Relaxed point defects in TiVB2C (R3m)

Each is one defect in a periodic cell, named by the atoms that it adds and removes. Nearby atoms may have rearranged, and its site needn't be the most stable one. Unless it was free, the lattice is the bulk crystal's, which may come from another functional.

Cu in place of one Ti atom (B36C18CuTi17V18), relaxed in r2SCAN:
90
Lattice="8.9559 0 0 -4.4779 -7.756 0 -16.4191 -6.0325 -11.244" pbc="T T T"
Ti -16.416 -11.201 -11.233
Ti -13.422 -11.214 -11.229
Ti -10.455 -11.212 -11.227
Ti -14.927 -8.603 -11.225
Ti -11.938 -8.616 -11.226
Ti -8.949 -8.603 -11.227
Ti -13.445 -6.035 -11.226
Ti -10.431 -6.033 -11.229
B -16.416 -12.926 -9.655
B -14.923 -10.34 -9.655
B -8.952 -10.341 -9.655
B -17.913 -12.066 -9.618
B -14.919 -12.066 -9.619
B -11.938 -12.082 -9.596
B -11.937 -10.349 -9.641
B -16.416 -9.474 -9.618
B -13.43 -9.479 -9.619
B -10.445 -9.479 -9.618
B -13.437 -7.751 -9.642
B -10.437 -7.751 -9.641
B -7.46 -7.748 -9.617
B -14.938 -6.884 -9.592
B -11.937 -6.893 -9.619
B -8.936 -6.884 -9.596
B -8.945 -5.174 -9.618
B -5.973 -5.173 -9.617
V -13.452 -11.19 -8.06
V -10.423 -11.19 -8.057
V -7.456 -11.205 -8.064
V -11.937 -8.617 -8.052
V -8.952 -8.642 -8.056
V -5.963 -8.643 -8.058
V -10.466 -6.019 -8.06
V -4.45 -6.021 -8.058
V -7.462 -6.03 -7.979
C -11.938 -10.336 -6.897
C -8.96 -10.336 -6.899
C -5.962 -10.337 -6.892
C -10.449 -7.757 -6.898
C -7.461 -7.758 -6.896
C -4.473 -7.756 -6.902
C -8.958 -5.166 -6.897
C -5.965 -5.167 -6.896
C -2.982 -5.176 -6.892
V -7.461 -9.478 -5.696
V -4.472 -9.481 -5.663
V -8.964 -6.905 -5.658
V -5.963 -6.896 -5.662
V -2.979 -6.895 -5.664
V -7.455 -4.291 -5.659
V -4.476 -4.307 -5.696
V -1.492 -4.306 -5.704
V -10.451 -9.475 -5.65
C -8.955 -8.613 -4.53
C -5.971 -8.616 -4.535
C -2.979 -8.618 -4.533
C -7.463 -6.03 -4.531
C -4.477 -6.029 -4.535
C -1.488 -6.031 -4.537
C -5.972 -3.446 -4.53
C -2.981 -3.446 -4.534
C 0.003 -3.447 -4.537
Ti -7.462 -7.752 -3.278
Ti -4.476 -7.754 -3.304
Ti -1.492 -7.751 -3.272
Ti -5.971 -5.169 -3.278
Ti -2.983 -5.17 -3.285
Ti 0 -5.168 -3.288
Ti -4.478 -2.582 -3.289
Ti -1.49 -2.583 -3.284
Ti 1.491 -2.583 -3.272
B -2.979 -6.89 -1.657
B 2.984 -6.89 -1.657
B 0.002 -1.726 -1.657
B -5.972 -8.617 -1.611
B -2.98 -8.618 -1.61
B 0.002 -6.892 -1.627
B -4.476 -6.027 -1.611
B -1.493 -6.032 -1.588
B 1.497 -6.032 -1.589
B -1.491 -4.307 -1.629
B 1.495 -4.307 -1.627
B 4.481 -4.307 -1.631
B -2.983 -3.445 -1.585
B 0.002 -3.442 -1.588
B 2.987 -3.445 -1.584
B 2.988 -1.722 -1.628
B 5.973 -1.722 -1.631
B 4.48 -0.859 -1.584
Cu -4.472 -7.755 -0.152

Cu in place of one V atom (B36C18CuTi18V17), relaxed in r2SCAN:
90
Lattice="8.9559 0 0 -4.4779 -7.756 0 -16.4191 -6.0325 -11.244" pbc="T T T"
Ti -16.417 -11.202 -11.239
Ti -13.431 -11.201 -11.237
Ti -10.446 -11.201 -11.236
Ti -14.922 -8.617 -11.236
Ti -11.94 -8.616 -11.229
Ti -8.954 -8.617 -11.236
Ti -13.43 -6.033 -11.236
Ti -10.447 -6.032 -11.237
B -16.416 -12.924 -9.666
B -14.925 -10.341 -9.666
B -8.952 -10.341 -9.667
B -13.434 -12.924 -9.644
B -10.442 -12.924 -9.642
B -17.91 -12.064 -9.635
B -14.922 -12.064 -9.636
B -11.938 -12.059 -9.627
B -11.938 -10.342 -9.645
B -16.416 -9.478 -9.635
B -13.431 -9.478 -9.625
B -10.447 -9.478 -9.624
B -13.433 -7.754 -9.643
B -10.444 -7.754 -9.646
B -7.461 -7.759 -9.642
B -14.92 -6.895 -9.628
B -11.938 -6.894 -9.626
B -8.957 -6.895 -9.627
V -7.459 -11.203 -8.09
V -13.46 -11.199 -8.035
V -10.413 -11.199 -8.036
V -11.934 -8.618 -8.047
V -8.941 -8.647 -8.036
V -5.98 -8.647 -8.033
V -10.465 -6.009 -8.037
Cu -7.458 -6.029 -7.974
V -4.453 -6.006 -8.035
C -11.939 -10.343 -6.904
C -8.948 -10.343 -6.889
C -5.973 -10.343 -6.889
C -10.444 -7.753 -6.905
C -7.46 -7.812 -6.879
C -4.479 -7.752 -6.903
C -2.983 -5.163 -6.889
C -9.002 -5.141 -6.88
C -5.918 -5.14 -6.879
V -10.446 -9.477 -5.651
V -7.46 -9.511 -5.675
V -8.955 -6.895 -5.708
V -5.962 -6.893 -5.698
V -2.981 -6.894 -5.651
V -7.458 -4.303 -5.705
V -4.446 -4.29 -5.677
V -1.521 -4.289 -5.681
V -4.473 -9.478 -5.648
C -8.955 -8.619 -4.534
C -5.965 -8.619 -4.531
C -2.983 -8.616 -4.534
C -7.46 -6.03 -4.545
C -4.471 -6.031 -4.532
C -1.496 -6.032 -4.531
C -5.966 -3.442 -4.535
C -2.982 -3.446 -4.508
C 0.001 -3.44 -4.531
Ti -7.463 -7.752 -3.296
Ti -4.48 -7.751 -3.283
Ti -1.485 -7.752 -3.286
Ti -5.971 -5.167 -3.296
Ti -2.985 -5.172 -3.283
Ti 0.003 -5.169 -3.296
Ti -4.48 -2.581 -3.281
Ti -1.489 -2.58 -3.283
Ti 1.496 -2.588 -3.284
B -2.982 -6.893 -1.627
B 0.003 -6.892 -1.64
B 2.986 -6.892 -1.635
B -4.476 -6.031 -1.59
B -1.49 -6.031 -1.591
B 1.495 -6.031 -1.593
B -1.489 -4.308 -1.634
B 1.495 -4.308 -1.64
B 4.479 -4.308 -1.631
B -2.983 -3.445 -1.587
B 0.003 -3.445 -1.591
B 2.986 -3.446 -1.59
B 0.003 -1.722 -1.628
B 2.987 -1.722 -1.628
B 5.973 -1.721 -1.631
B -1.49 -0.859 -1.589
B 1.495 -0.86 -1.593
B 4.48 -0.858 -1.59
Ti -4.475 -7.755 -0.002

Cu in place of one B atom (B35C18CuTi18V18), relaxed in r2SCAN:
90
Lattice="8.9559 0 0 -4.4779 -7.756 0 -16.4191 -6.0325 -11.244" pbc="T T T"
Ti -11.946 -13.785 -11.242
Ti -13.433 -11.208 -11.241
Ti -10.444 -6.031 -11.241
B -13.433 -12.927 -9.657
B -13.433 -7.757 -9.665
B -7.451 -7.735 -9.651
B -5.983 -5.192 -9.651
B -17.912 -12.211 -9.632
B -14.923 -12.067 -9.618
B -11.944 -12.067 -9.621
B -14.902 -10.342 -9.648
B -11.964 -10.343 -9.649
B -13.433 -9.482 -9.63
B -16.293 -9.406 -9.632
B -10.574 -9.407 -9.635
B -10.458 -7.735 -9.649
B -14.927 -6.894 -9.632
B -11.939 -6.894 -9.63
B -8.955 -6.89 -9.621
B -11.928 -5.191 -9.648
Cu -8.954 -10.342 -9.445
V -13.431 -11.208 -8.068
V -11.976 -8.598 -8.068
V -5.929 -8.593 -8.07
V -4.478 -6.081 -8.07
V -10.442 -6.033 -8.068
V -7.462 -6.033 -8.077
V -10.582 -11.286 -7.967
V -7.326 -11.283 -7.964
V -8.951 -8.461 -7.967
C -8.958 -10.34 -7.022
C -11.958 -10.349 -6.887
C -5.953 -10.348 -6.886
C -4.477 -7.756 -6.907
C -10.45 -7.738 -6.887
C -7.46 -7.737 -6.886
C -8.957 -5.17 -6.882
C -5.986 -5.183 -6.886
C -2.97 -5.182 -6.886
V -10.442 -9.483 -5.679
V -7.467 -9.484 -5.666
V -4.479 -9.498 -5.714
V -5.991 -6.883 -5.713
V -2.97 -6.884 -5.714
V -4.477 -4.303 -5.666
V -8.955 -6.872 -5.64
V -7.482 -4.32 -5.64
V -1.476 -4.318 -5.632
C -8.956 -8.625 -4.537
C -5.982 -8.626 -4.542
C -2.975 -8.623 -4.542
C -7.468 -6.03 -4.528
C -4.477 -6.018 -4.542
C -1.49 -6.029 -4.526
C -0.001 -3.451 -4.526
C -5.965 -3.443 -4.537
C -2.992 -3.444 -4.533
Ti -7.462 -7.758 -3.289
Ti -4.484 -7.753 -3.319
Ti -1.496 -7.758 -3.295
Ti -5.969 -5.17 -3.289
Ti -2.991 -5.168 -3.284
Ti -0.001 -5.17 -3.27
Ti -4.479 -2.585 -3.285
Ti -1.498 -2.581 -3.284
Ti 1.493 -2.581 -3.295
B -2.986 -6.897 -1.643
B -0.001 -6.896 -1.636
B 2.987 -6.895 -1.649
B -4.479 -6.032 -1.596
B -1.495 -6.032 -1.587
B 1.492 -6.032 -1.592
B -1.494 -4.308 -1.609
B 1.494 -4.307 -1.636
B 4.477 -4.307 -1.636
B -2.987 -3.446 -1.586
B -0.001 -3.446 -1.587
B 2.986 -3.447 -1.601
B 0.001 -1.721 -1.643
B 2.984 -1.723 -1.642
B 5.969 -1.723 -1.636
B -1.494 -0.861 -1.596
B 1.491 -0.861 -1.605
B 4.478 -0.862 -1.601
Ti 0.027 -5.186 -0.005
Ti 5.944 -5.186 -0.005
Ti 1.503 -2.579 -0.009
Ti 4.467 -2.579 -0.007
Ti 7.463 -2.554 -0.005
Ti 2.985 -0.013 -0.009

Cu in place of one C atom (B36C17CuTi18V18), relaxed in r2SCAN:
90
Lattice="8.9559 0 0 -4.4779 -7.756 0 -16.4191 -6.0325 -11.244" pbc="T T T"
Ti -16.423 -11.198 -11.221
Ti -10.439 -11.198 -11.221
Ti -14.924 -8.616 -11.236
Ti -11.938 -8.617 -11.233
Ti -8.953 -8.624 -11.221
Ti -13.431 -6.03 -11.236
B -16.413 -12.936 -9.668
B -13.431 -12.925 -9.684
B -10.448 -12.936 -9.671
B -14.912 -10.337 -9.668
B -11.949 -10.338 -9.669
B -13.431 -7.755 -9.651
B -10.453 -7.746 -9.669
B -7.452 -7.747 -9.671
B -8.953 -6.878 -9.65
B -17.909 -12.066 -9.6
B -14.911 -12.071 -9.649
B -11.951 -12.071 -9.65
B -16.414 -9.476 -9.6
B -13.431 -9.474 -9.63
B -10.448 -9.477 -9.598
B -14.92 -6.895 -9.631
B -11.941 -6.895 -9.63
B -8.952 -10.34 -9.503
V -10.642 -11.318 -8.128
V -7.262 -11.316 -8.126
V -13.431 -11.21 -8.078
V -11.933 -8.619 -8.05
V -5.967 -8.616 -8.055
V -8.951 -8.388 -8.128
V -10.439 -6.027 -8.078
V -7.463 -6.03 -8.079
V -4.475 -6.032 -8.055
Cu -8.954 -10.339 -6.996
C -11.952 -10.346 -6.892
C -5.955 -10.347 -6.891
C -4.475 -7.754 -6.917
C -10.447 -7.739 -6.892
C -7.459 -7.739 -6.891
C -8.954 -5.169 -6.895
C -5.981 -5.178 -6.891
C -2.97 -5.176 -6.891
V -4.476 -9.514 -5.695
V -8.954 -6.902 -5.679
V -5.997 -6.876 -5.7
V -2.952 -6.874 -5.695
V -7.453 -4.302 -5.679
V -1.503 -4.3 -5.67
V -10.579 -9.401 -5.574
V -7.327 -9.401 -5.574
V -4.475 -4.461 -5.574
C -8.954 -8.619 -4.538
C -5.95 -8.607 -4.506
C -3 -8.606 -4.504
C -4.474 -6.051 -4.506
C -7.467 -6.027 -4.529
C -1.485 -6.027 -4.528
C 0.002 -3.452 -4.528
C -5.966 -3.443 -4.538
C -2.986 -3.444 -4.538
Ti -4.476 -7.754 -3.283
Ti -7.468 -7.746 -3.264
Ti -1.483 -7.744 -3.261
Ti -5.979 -5.167 -3.264
Ti -2.972 -5.166 -3.258
Ti 0 -5.168 -3.28
Ti -4.475 -2.584 -3.312
Ti -1.488 -2.595 -3.258
Ti 1.489 -2.595 -3.261
B -2.981 -6.892 -1.626
B 0.001 -6.89 -1.628
B 2.988 -6.892 -1.63
B -4.473 -6.028 -1.589
B -1.491 -6.03 -1.582
B 1.493 -6.03 -1.587
B -1.489 -4.308 -1.615
B 1.492 -4.307 -1.628
B 4.482 -4.305 -1.631
B -2.983 -3.445 -1.586
B 0.002 -3.445 -1.582
B 2.988 -3.445 -1.588
B 0.002 -1.723 -1.626
B 2.989 -1.723 -1.629
B 5.972 -1.724 -1.631
B -1.492 -0.863 -1.589
B 1.497 -0.861 -1.586
B 4.48 -0.861 -1.588
Ti -4.475 -7.754 -0.01
Ti 1.496 -7.756 -0.007
Ti 2.989 -5.169 -0.007
